Relaxed crystal structures

TaNbC2 (I41/amd), relaxed in r2SCAN:
{"group": "I4_1/amd", "origin": 1, "cell": {"a": 4.471, "c": 8.949}, "sites": [["Nb", "4a", 0, 0, 0], ["Ta", "4b", 0, 0, 0.5], ["C", "8e", 0, 0, 0.2523]]}

TaW2C3 (P-62m), relaxed in r2SCAN:
{"group": "P-62m", "cell": {"a": 5.116, "c": 2.845}, "sites": [["Ta", "1a", 0, 0, 0], ["W", "2c", "1/3", "2/3", 0], ["C", "3g", 0.3407, 0, 0.5]]}

TaC (P-6m2), relaxed in r2SCAN:
{"group": "P-6m2", "cell": {"a": 3.049, "c": 2.872}, "sites": [["Ta", "1a", 0, 0, 0], ["C", "1d", "1/3", "2/3", 0.5]]}

Ta4WC5 (I4/m), relaxed in r2SCAN:
{"group": "I4/m", "cell": {"a": 7.024, "c": 4.441}, "sites": [["W", "2a", 0, 0, 0], ["Ta", "8h", 0.1994, 0.3959, 0], ["C", "2b", 0, 0, 0.5], ["C", "8h", 0.3009, 0.1011, 0]]}

Ta4NbC5 (I4/m), relaxed in r2SCAN:
{"group": "I4/m", "cell": {"a": 7.059, "c": 4.47}, "sites": [["Nb", "2a", 0, 0, 0], ["Ta", "8h", 0.2, 0.3986, 0], ["C", "2b", 0, 0, 0.5], ["C", "8h", 0.3024, 0.101, 0]]}

Ta4NbC5 (P63/mmc), relaxed in r2SCAN:
{"group": "P6_3/mmc", "cell": {"a": 3.144, "c": 26}, "sites": [["Nb", "2d", "1/3", "2/3", 0.75], ["Ta", "4f", "1/3", "2/3", 0.0492], ["Ta", "4e", 0, 0, 0.1495], ["C", "2a", 0, 0, 0], ["C", "4f", "1/3", "2/3", 0.5998], ["C", "4f", "1/3", "2/3", 0.1977]]}

Ta4NbC5 (P-3m1), relaxed in r2SCAN:
{"group": "P-3m1", "cell": {"a": 3.147, "c": 25.949}, "sites": [["Ta", "1a", 0, 0, 0], ["Ta", "1b", 0, 0, 0.5], ["Ta", "2c", 0, 0, 0.2011], ["Ta", "2d", "1/3", "2/3", 0.302], ["Ta", "2d", "1/3", "2/3", 0.5998], ["Nb", "2d", "1/3", "2/3", 0.8987], ["C", "2d", "1/3", "2/3", 0.0484], ["C", "2d", "1/3", "2/3", 0.1533], ["C", "2d", "1/3", "2/3", 0.7491], ["C", "2c", 0, 0, 0.351], ["C", "2d", "1/3", "2/3", 0.4503]]}
